Relaxed point defects in Ba4Ti3O10 (Fmm2)

Each is one defect in a periodic cell, named by the atoms that it adds and removes. Nearby atoms may have rearranged, and its site needn't be the most stable one. Unless it was free, the lattice is the bulk crystal's, which may come from another functional.

One interstitial Se atom (Ba20O50SeTi15, charge -2), loosely relaxed in r2SCAN:
86
Lattice="8.5529 0 2.8616 -2.851 0 8.5847 -2.851 -14.5815 0" pbc="T T T"
O -1.481 -10.745 1.538
O 1.468 -10.649 1.534
O 1.383 -3.909 1.502
O 1.401 -0.002 1.534
O 4.315 -0.005 1.523
Ti -2.85 -14.572 2.805
Ti -2.836 -10.648 2.795
Ti 0.012 -3.912 2.833
Ti 5.651 -3.933 2.815
Ti 5.701 -0.001 2.797
O 2.878 -12.651 2.938
Ba 0.004 -12.63 2.879
Ba 5.706 -12.642 2.871
Ti 2.802 -10.648 2.922
Ba -0.001 -8.733 2.899
Ba 5.68 -8.739 2.883
O 0.01 -5.9 2.911
O 5.624 -5.906 2.92
Ba 2.853 -5.845 2.919
Ba 2.847 -1.935 2.875
O -2.865 -12.639 2.963
O 2.854 -8.675 3.006
O 0.001 -1.95 2.961
O 5.721 -1.95 2.965
O 1.484 -10.754 4.323
O 1.512 -3.87 4.307
O -1.405 -14.574 4.386
O 4.299 -10.655 4.386
O -1.412 -10.642 4.362
O -1.427 -3.942 4.386
O 4.289 -3.932 4.365
O 7.126 -3.873 4.446
O -1.447 -0.004 4.4
O 4.254 -0.004 4.38
O 7.167 -0.002 4.391
Ba -3.058 -8.776 5.542
O 0.29 -8.801 5.531
Ba 0.258 -5.804 5.54
Ti -0.005 -14.556 5.66
Ba -2.851 -12.626 5.744
Ti -0.042 -10.559 5.742
O 5.713 -8.688 5.721
Ba 5.72 -5.855 5.735
Ti 2.938 -3.919 5.731
Ba 0.015 -1.968 5.749
O -0.001 -12.642 5.805
Ba 2.838 -12.649 5.752
Ba 2.869 -8.74 5.762
O 2.937 -5.91 5.786
O 2.843 -1.949 5.784
Ba 5.712 -1.941 5.751
O -4.251 -14.577 7.245
O -4.247 -10.661 7.219
O 4.185 -10.715 7.206
O -1.424 -10.551 7.215
Se -1.403 -7.298 7.165
O -1.438 -4.035 7.212
O 1.41 -3.945 7.222
O 4.25 -3.837 7.157
O 1.406 -0.007 7.244
O 1.423 -10.66 7.26
O 4.301 0.001 7.253
O 5.431 -5.805 8.376
Ti -2.855 -10.572 8.54
Ti -0.024 -4.012 8.542
Ti -0.001 -0.003 8.518
Ti 5.696 -0.046 8.53
Ba -0.015 -12.623 8.611
Ti 2.822 -10.691 8.568
Ba 2.826 -5.849 8.6
Ti 5.738 -4.043 8.584
Ba -2.85 -1.965 8.591
Ba 2.846 -1.959 8.591
O -2.833 -12.636 8.664
O 2.841 -12.623 8.677
O 2.842 -8.685 8.656
O -0.014 -1.949 8.652
O 5.698 -1.943 8.669
Ba -3.075 -5.809 8.806
O -3.105 -8.808 8.883
Ba 0.176 -8.783 8.862
O 0.205 -5.766 8.922
O 4.241 -3.943 10.105
O 1.465 -3.839 10.135
O 4.257 -0.014 10.107
O 1.466 -10.706 10.158

One interstitial Se atom (Ba20O50SeTi15), loosely relaxed in r2SCAN:
86
Lattice="8.5529 0 2.8616 -2.851 0 8.5847 -2.851 -14.5815 0" pbc="T T T"
O 1.441 -10.668 1.544
O 1.403 -3.995 1.548
O 4.277 -0.023 1.54
O -1.48 -10.654 1.553
O 1.361 -0.026 1.551
O -1.813 -7.549 1.845
Ba 5.686 -12.668 2.839
Ti -2.898 -10.864 2.793
Ti 2.859 -10.665 2.824
Ba 5.634 -8.733 2.763
O 5.597 -5.867 2.81
Ti 0.014 -4.033 2.847
Ti 5.634 -4.001 2.768
Ti -0.038 -0.116 2.809
Ti 5.675 -0.038 2.8
Ba -0.001 -12.665 2.89
Ba 0.135 -8.74 2.913
Ba 2.861 -5.901 2.922
Ba 2.828 -1.983 2.883
O -2.888 -12.678 2.984
O 2.826 -12.642 2.963
O 2.87 -8.714 2.955
O 0.108 -5.88 3.049
O -0.028 -1.992 2.968
O 5.669 -1.973 2.956
O -1.434 -10.697 4.398
O 1.371 -10.665 4.417
O 4.283 -10.719 4.374
O 7.168 -3.976 4.389
O 1.388 -3.923 4.409
O 4.16 -3.93 4.366
O 1.414 -0.025 4.407
O 4.21 -0.027 4.413
O 7.126 -0.032 4.41
O -1.489 -3.965 4.452
Ba 2.781 -12.666 5.748
Ti -0.094 -10.658 5.673
Ba 2.631 -8.725 5.745
Ti 2.729 -3.989 5.697
Ti 2.794 -0.035 5.671
Ba -2.89 -12.654 5.778
O -0.029 -12.641 5.832
O -0.075 -8.693 5.834
Ba -0.109 -5.901 5.763
O 2.753 -5.904 5.791
Ba 5.617 -5.529 5.769
Ba -0.061 -1.993 5.773
O 2.796 -1.976 5.846
Ba 5.648 -1.97 5.75
Se 5.647 -8.347 5.868
O -2.926 -5.917 5.89
Ba -2.864 -8.712 5.985
O 4.287 -10.535 7.193
O 1.33 -4.002 7.244
O -1.455 -10.687 7.264
O -4.263 -10.634 7.264
O 1.445 -10.634 7.257
O -1.469 -4.008 7.297
O 4.222 -3.935 7.327
O -1.429 -0.011 7.265
O 1.363 -0.015 7.269
O 4.28 -0.023 7.274
O 7.07 -0.039 7.264
Ti 2.833 -10.619 8.505
Ti 5.671 -0.051 8.531
Ti -0.034 -0.046 8.536
Ba -0.021 -12.647 8.603
O 2.867 -12.592 8.642
Ti -2.869 -10.649 8.585
Ba -0.022 -8.754 8.623
O 2.817 -8.672 8.645
Ba 2.817 -5.902 8.571
Ti -0.067 -4.049 8.57
Ti 5.635 -4.014 8.624
Ba -2.889 -2.002 8.617
Ba 2.8 -1.981 8.602
O -2.883 -12.636 8.702
O -2.76 -8.736 8.662
Ba -2.984 -5.963 8.732
O -0.043 -5.971 8.691
O -0.052 -1.984 8.673
O 5.671 -1.968 8.712
O 1.376 -10.67 10.087
O 4.222 -3.956 10.124
O 1.396 -3.945 10.07
O 4.228 -0.007 10.123

One interstitial Se atom (Ba20O50SeTi15, charge +2), relaxed in r2SCAN:
86
Lattice="8.5529 0 2.8616 -2.851 0 8.5847 -2.851 -14.5815 0" pbc="T T T"
O -1.48 -14.579 1.541
O 1.435 -10.686 1.502
O -1.481 -10.645 1.516
O 1.395 -3.993 1.522
O 4.307 -0.019 1.526
Ti -2.876 -10.707 2.732
O 2.888 -8.701 2.69
Ti 2.751 -10.688 2.81
Ba -0.13 -8.731 2.803
Ba 2.874 -5.833 2.786
Ti -0.007 -4.03 2.825
Ti 5.701 -4.022 2.802
Ti -0.032 -0.082 2.797
Ti 5.699 -0.058 2.779
Ba -0.021 -12.672 2.868
Ba 5.69 -12.676 2.863
O 2.87 -12.603 2.914
Ba 5.684 -8.729 2.873
O 5.7 -5.94 2.933
O -0.011 -1.978 2.935
Ba 2.847 -1.987 2.854
O 5.708 -1.982 2.936
O -2.928 -12.554 2.977
O 0.015 -5.95 2.959
O 1.377 -10.636 4.27
O -1.402 -10.619 4.392
O 4.255 -10.583 4.381
O -1.444 -3.981 4.376
O 1.447 -3.973 4.364
O 4.254 -3.981 4.363
O 7.154 -4.005 4.386
O -1.447 -0.017 4.382
O 1.448 0.001 4.387
O 4.248 0 4.381
O 7.146 -0.006 4.392
Ba 2.31 -8.377 5.08
Ti 2.851 -3.995 5.646
Ti 2.845 -0.045 5.635
Ba -2.85 -12.62 5.75
Ba 2.815 -12.615 5.715
Ti -0.059 -10.679 5.654
Ba 5.685 -5.865 5.748
Ba 0.002 -1.979 5.727
Ba 5.692 -1.995 5.715
O 0.009 -12.601 5.794
O -0.013 -8.702 5.8
O 5.66 -8.65 5.77
O -2.822 -5.89 5.84
O 2.84 -5.884 5.792
Ba -0.018 -5.797 5.751
O 2.853 -1.969 5.795
Ba -2.441 -8.496 6.286
Se 4.185 -8.57 7.144
O 1.518 -10.61 7.226
O -1.397 -3.961 7.242
O 1.398 -3.969 7.233
O 4.308 -3.983 7.238
O -1.403 -0.012 7.245
O 1.384 -0.007 7.247
O 4.316 -0.004 7.247
O -1.397 -10.667 7.28
O -4.221 -10.611 7.28
O 4.373 -10.352 7.311
Ti -0.003 -4.001 8.512
Ti 5.691 -4.01 8.532
Ti 5.705 -0.08 8.498
Ti -0.014 -0.048 8.506
Ba -0.028 -12.681 8.58
O 2.926 -12.569 8.605
Ti -2.861 -10.689 8.557
Ti 2.704 -10.72 8.639
Ba 0.06 -8.732 8.642
O -0.009 -5.936 8.627
Ba 2.855 -5.856 8.59
Ba -2.861 -5.846 8.649
Ba -2.856 -1.992 8.591
Ba 2.844 -1.986 8.581
O -2.869 -12.624 8.679
O 2.902 -8.657 8.671
O -0.009 -1.981 8.672
O 5.703 -1.972 8.658
O -2.853 -8.691 8.786
O 1.451 -10.663 10.037
O 1.457 -3.988 10.091
O 4.255 -3.982 10.103
O 4.257 -0.002 10.099

One interstitial Se atom (Ba20O50SeTi15, charge +4), loosely relaxed in r2SCAN:
86
Lattice="8.5529 0 2.8616 -2.851 0 8.5847 -2.851 -14.5815 0" pbc="T T T"
Ba -0.151 -5.647 0.384
O -1.397 -10.51 1.421
O 1.361 -10.509 1.472
O 1.416 -0.009 1.525
O 4.306 -0.016 1.522
O 1.429 -3.923 1.573
Ti -2.834 -10.643 2.659
Ti -2.826 -14.569 2.775
Ba 5.67 -12.653 2.838
Ti 2.832 -10.619 2.817
Ba 5.692 -8.702 2.818
Ti 5.675 -3.974 2.841
Ti 5.687 -0.045 2.791
Ba 0.006 -12.654 2.874
O -2.808 -12.591 2.891
O 2.774 -12.565 2.936
O 2.852 -8.67 2.942
Ba 2.898 -5.875 2.917
Ti 0.048 -3.876 2.894
Ba 2.876 -1.964 2.872
O 5.729 -1.966 2.949
Ba -0.032 -8.732 2.965
O 0.059 -5.868 2.998
O 5.724 -5.89 3.008
O 0.025 -1.942 3.004
O -1.382 -10.646 4.347
O 4.298 -10.641 4.293
O 4.328 -14.575 4.393
O 1.601 -3.869 4.395
O 4.356 -3.943 4.42
O 1.482 -0.015 4.414
O 4.254 -0.024 4.4
O 1.323 -10.479 4.465
O -1.393 -3.987 4.497
O 7.166 -3.876 4.511
Ba -3.129 -9.115 5.485
Ba 0.355 -5.648 5.613
Ba -2.894 -12.696 5.688
Ba 2.852 -12.652 5.684
Ti -0.079 -10.848 5.731
Ba 2.884 -8.718 5.704
O 5.653 -8.733 5.71
Ti 3.017 -3.971 5.709
Ti 2.872 -0.111 5.666
O 0.005 -12.626 5.791
O -2.806 -6.446 5.804
O 2.957 -5.892 5.815
Ba 5.773 -5.885 5.816
Ba 0.049 -1.942 5.764
Ba 5.758 -1.934 5.757
O 2.926 -1.984 5.868
O -0.646 -8.16 6
Se -1.673 -7.104 6.933
O 4.055 -10.762 7.128
O -1.459 -10.653 7.205
O 1.301 -10.563 7.213
O 4.235 -14.567 7.268
O -4.26 -10.644 7.28
O -1.4 -4.121 7.267
O 4.397 -4.053 7.32
O 1.451 -3.963 7.312
O -1.398 -0.007 7.25
O 1.4 -0.012 7.256
O 4.306 -0.01 7.27
O -2.622 -8.144 7.958
Ti 2.838 -14.515 8.517
Ti -2.842 -10.847 8.511
Ti 2.705 -10.654 8.464
Ti -0.004 -0.13 8.514
Ba -0.027 -12.689 8.632
O 2.777 -8.745 8.625
Ti 0.03 -4.066 8.564
Ti 5.759 -3.795 8.636
Ba 2.856 -1.986 8.627
Ba -2.847 -1.941 8.638
O -2.85 -12.619 8.66
O 2.783 -12.623 8.669
Ba 2.892 -5.895 8.653
O -0.008 -1.987 8.653
O 5.734 -2.003 8.703
Ba 0.088 -8.753 8.777
O 0.129 -5.918 8.792
O 1.351 -10.649 10.09
O 1.483 -3.952 10.148
O 4.321 -4.014 10.127
O 4.244 -0.007 10.125

One interstitial Se atom (Ba20O50SeTi15, charge -1, atomic moments summing to 0.8 μB), loosely relaxed in r2SCAN:
86
Lattice="8.5529 0 2.8616 -2.851 0 8.5847 -2.851 -14.5815 0" pbc="T T T"
O -1.449 -10.653 1.528
O 1.442 -10.665 1.543
O 1.404 -4.006 1.529
O 1.377 -0.038 1.53
O 4.274 -0.023 1.541
O -1.786 -7.532 1.826
Ti -2.9 -10.838 2.817
Ti 2.854 -10.664 2.839
Ba 5.636 -8.734 2.758
O 5.593 -5.871 2.798
Ti 5.629 -4.002 2.79
Ti -0.055 -0.093 2.829
Ti 5.664 -0.039 2.812
Ba -0.01 -12.663 2.893
Ba 5.679 -12.668 2.853
Ba 0.142 -8.738 2.923
Ba 2.854 -5.898 2.927
Ti 0.006 -4.02 2.87
Ba 2.819 -1.98 2.888
O -2.87 -12.682 2.961
O 2.827 -12.639 2.959
O 2.874 -8.701 2.951
O -0.015 -1.999 2.957
O 5.67 -1.974 2.953
O 0.117 -5.88 3.055
O -1.434 -10.69 4.394
O 1.377 -10.663 4.413
O 4.28 -10.711 4.375
O -1.481 -3.968 4.438
O 7.159 -3.975 4.381
O 1.395 -3.919 4.404
O 4.171 -3.937 4.352
O 1.413 -0.026 4.405
O 4.214 -0.029 4.406
O 7.122 -0.033 4.405
Ti -0.105 -10.657 5.701
Ti 2.726 -3.988 5.722
Ti 2.78 -0.034 5.688
Ba -2.896 -12.654 5.78
Ba 2.782 -12.664 5.751
O -0.025 -12.641 5.821
O -0.065 -8.683 5.826
Ba 2.635 -8.734 5.753
Ba -0.109 -5.9 5.767
O 2.76 -5.911 5.786
Ba 5.62 -5.525 5.781
Ba -0.065 -1.988 5.777
O 2.805 -1.98 5.836
Ba 5.648 -1.968 5.758
Se 5.646 -8.342 5.852
O -2.921 -5.921 5.886
Ba -2.866 -8.724 5.975
O -1.446 -10.683 7.246
O 4.271 -10.586 7.212
O 1.339 -4.008 7.226
O -4.27 -10.636 7.263
O 1.434 -10.642 7.257
O -1.469 -4.004 7.286
O 4.218 -3.931 7.317
O 7.075 -0.05 7.252
O -1.433 -0.014 7.261
O 1.372 -0.022 7.256
O 4.274 -0.026 7.27
Ti 2.827 -10.624 8.521
Ti 5.658 -0.033 8.542
Ba -0.035 -12.648 8.606
O 2.855 -12.62 8.648
Ti -2.897 -10.644 8.618
Ba -0.021 -8.761 8.629
O -2.741 -8.721 8.643
O 2.831 -8.658 8.632
Ba 2.817 -5.897 8.576
Ti -0.074 -4.041 8.59
Ti 5.635 -4.001 8.644
Ba -2.891 -1.999 8.626
Ba 2.794 -1.978 8.606
Ti -0.058 -0.04 8.558
O -2.871 -12.639 8.684
Ba -2.981 -5.961 8.737
O -0.032 -5.975 8.681
O -0.042 -1.995 8.66
O 5.674 -1.982 8.71
O 1.376 -10.671 10.088
O 4.216 -3.959 10.117
O 1.391 -3.941 10.067
O 4.225 -0.017 10.121

One interstitial Se atom (Ba20O50SeTi15, charge +1, atomic moments summing to 0.8 μB), loosely relaxed in r2SCAN:
86
Lattice="8.5529 0 2.8616 -2.851 0 8.5847 -2.851 -14.5815 0" pbc="T T T"
O 1.458 -10.661 1.54
O 1.398 -3.999 1.548
O 1.366 -0.029 1.55
O 4.287 -0.011 1.546
O -1.469 -10.647 1.564
O -1.906 -7.581 1.944
Ba 5.646 -8.751 2.712
Ba 5.691 -12.675 2.837
Ti -2.858 -10.901 2.817
Ti 2.871 -10.666 2.815
Ti 0.007 -4.035 2.839
Ti 5.64 -4.004 2.774
Ti -0.031 -0.133 2.803
Ti 5.686 -0.048 2.803
Ba 0.017 -12.681 2.891
Ba 0.177 -8.762 2.895
Ba 2.857 -5.895 2.919
O 5.614 -5.885 2.852
Ba 2.833 -1.987 2.882
O -2.889 -12.692 2.977
O 2.852 -12.623 2.981
O 2.881 -8.709 2.963
O 0.064 -5.906 3.02
O -0.024 -2.001 2.966
O 5.672 -1.975 2.953
O -1.454 -10.664 4.381
O 1.362 -10.655 4.413
O 4.309 -10.651 4.398
O -1.495 -3.96 4.449
O 7.159 -3.972 4.392
O 1.38 -3.946 4.402
O 4.158 -3.926 4.369
O 1.414 -0.024 4.404
O 4.212 -0.023 4.415
O 7.129 -0.037 4.407
Ba 2.784 -12.668 5.746
Ti -0.09 -10.67 5.675
Ti 2.722 -3.989 5.694
Ba 5.647 -1.962 5.75
Ti 2.793 -0.046 5.67
Ba -2.892 -12.667 5.782
O -0.045 -12.624 5.818
O -0.086 -8.69 5.814
Ba 2.578 -8.707 5.751
Ba -0.109 -5.891 5.755
O 2.764 -5.904 5.793
Ba 5.595 -5.513 5.785
Ba -0.062 -1.993 5.771
O 2.788 -1.976 5.839
Se 5.584 -8.395 5.897
O -2.92 -5.922 5.869
Ba -2.854 -8.707 6.018
O 1.436 -10.629 7.245
O 4.292 -10.511 7.188
O 1.331 -4.001 7.241
O -1.456 -10.675 7.265
O -4.255 -10.635 7.26
O -1.467 -4.006 7.295
O 4.221 -3.928 7.33
O -1.424 -0.008 7.266
O 1.365 -0.01 7.269
O 4.278 -0.016 7.269
O 7.069 -0.038 7.262
Ti 2.836 -10.625 8.491
Ti -0.032 -0.056 8.535
Ti 5.672 -0.054 8.527
Ba -0.017 -12.654 8.602
O 2.869 -12.581 8.634
Ti -2.865 -10.67 8.583
Ba -0.025 -8.745 8.619
O 2.821 -8.673 8.637
Ba 2.818 -5.895 8.574
Ti -0.063 -4.052 8.566
Ti 5.636 -4.009 8.621
Ba -2.885 -2.003 8.612
Ba 2.802 -1.98 8.604
O -2.881 -12.624 8.704
O -2.792 -8.723 8.668
O -0.043 -5.965 8.684
Ba -2.964 -5.935 8.712
O -0.043 -1.981 8.678
O 5.668 -1.964 8.712
O 1.389 -10.659 10.084
O 1.405 -3.963 10.078
O 4.223 -3.966 10.129
O 4.231 -0.002 10.124

One interstitial Se atom (Ba20O50SeTi15, charge +3, atomic moments summing to 0.8 μB), loosely relaxed in r2SCAN:
86
Lattice="8.5529 0 2.8616 -2.851 0 8.5847 -2.851 -14.5815 0" pbc="T T T"
O -1.482 -14.578 1.537
O 1.439 -10.683 1.499
O -1.479 -10.615 1.514
O 1.391 -3.996 1.511
O 4.304 -0.009 1.523
Ti -2.845 -10.738 2.74
O 2.865 -8.687 2.728
Ti 2.738 -10.702 2.817
Ba -0.1 -8.718 2.809
Ba 2.854 -5.845 2.794
Ti -0.008 -4.04 2.813
Ti 5.694 -4.029 2.79
Ba 2.844 -1.995 2.845
Ti -0.031 -0.109 2.798
Ti 5.699 -0.075 2.777
Ba -0.016 -12.687 2.864
Ba 5.688 -12.691 2.873
O 2.88 -12.586 2.917
Ba 5.697 -8.726 2.882
O 0.001 -5.95 2.946
O 5.691 -5.943 2.921
O -0.014 -1.981 2.93
O 5.701 -1.977 2.925
O -2.924 -12.547 2.978
O 1.363 -10.644 4.269
O -1.406 -14.576 4.384
O 1.392 -14.575 4.379
O -1.44 -10.585 4.402
O 4.269 -10.551 4.409
O -1.452 -3.983 4.37
O 1.443 -3.975 4.355
O 4.246 -3.982 4.354
O 7.15 -4 4.376
O -1.45 -0.013 4.381
O 7.147 -0.004 4.39
Ba 2.375 -8.457 5.145
Ti 2.844 -4.006 5.635
Ti 2.842 -0.066 5.634
Ba 2.81 -12.637 5.713
Ti -0.062 -10.687 5.657
Ba 0.002 -5.8 5.727
Ba 5.688 -5.833 5.729
Ba -0.001 -1.99 5.725
Ba 5.687 -1.998 5.706
Ba -2.842 -12.644 5.762
O 0.003 -12.578 5.792
O 0.02 -8.689 5.798
O -2.846 -5.907 5.808
O 2.836 -5.901 5.773
O 2.847 -1.967 5.787
O 5.612 -8.623 5.867
Ba -2.377 -8.467 6.329
O -4.213 -10.576 7.24
O 1.537 -10.588 7.243
Se 4.248 -8.56 7.216
O -1.409 -3.98 7.23
O 1.389 -3.974 7.225
O 4.301 -3.983 7.226
O -1.409 -0.01 7.243
O 1.379 -0.001 7.246
O 4.311 0 7.245
O -1.383 -10.651 7.286
O 4.323 -10.307 7.272
Ti -0.016 -4.018 8.505
Ti 5.689 -4.02 8.521
Ti -0.022 -0.07 8.506
Ti 5.7 -0.106 8.499
Ba -0.036 -12.691 8.581
O 2.923 -12.566 8.612
Ti -2.849 -10.697 8.553
O 2.98 -8.628 8.629
O -0.015 -5.941 8.615
Ba 2.843 -5.829 8.577
Ba -2.863 -2.004 8.584
Ba 2.836 -1.992 8.574
O 5.697 -1.978 8.649
O -2.883 -12.6 8.669
Ti 2.705 -10.757 8.676
Ba 0.075 -8.73 8.678
Ba -2.874 -5.84 8.654
O -0.017 -1.978 8.66
O -2.834 -8.684 8.782
O 1.461 -10.632 10.056
O 1.449 -3.994 10.084
O 4.246 -3.988 10.092
O 4.254 0 10.096
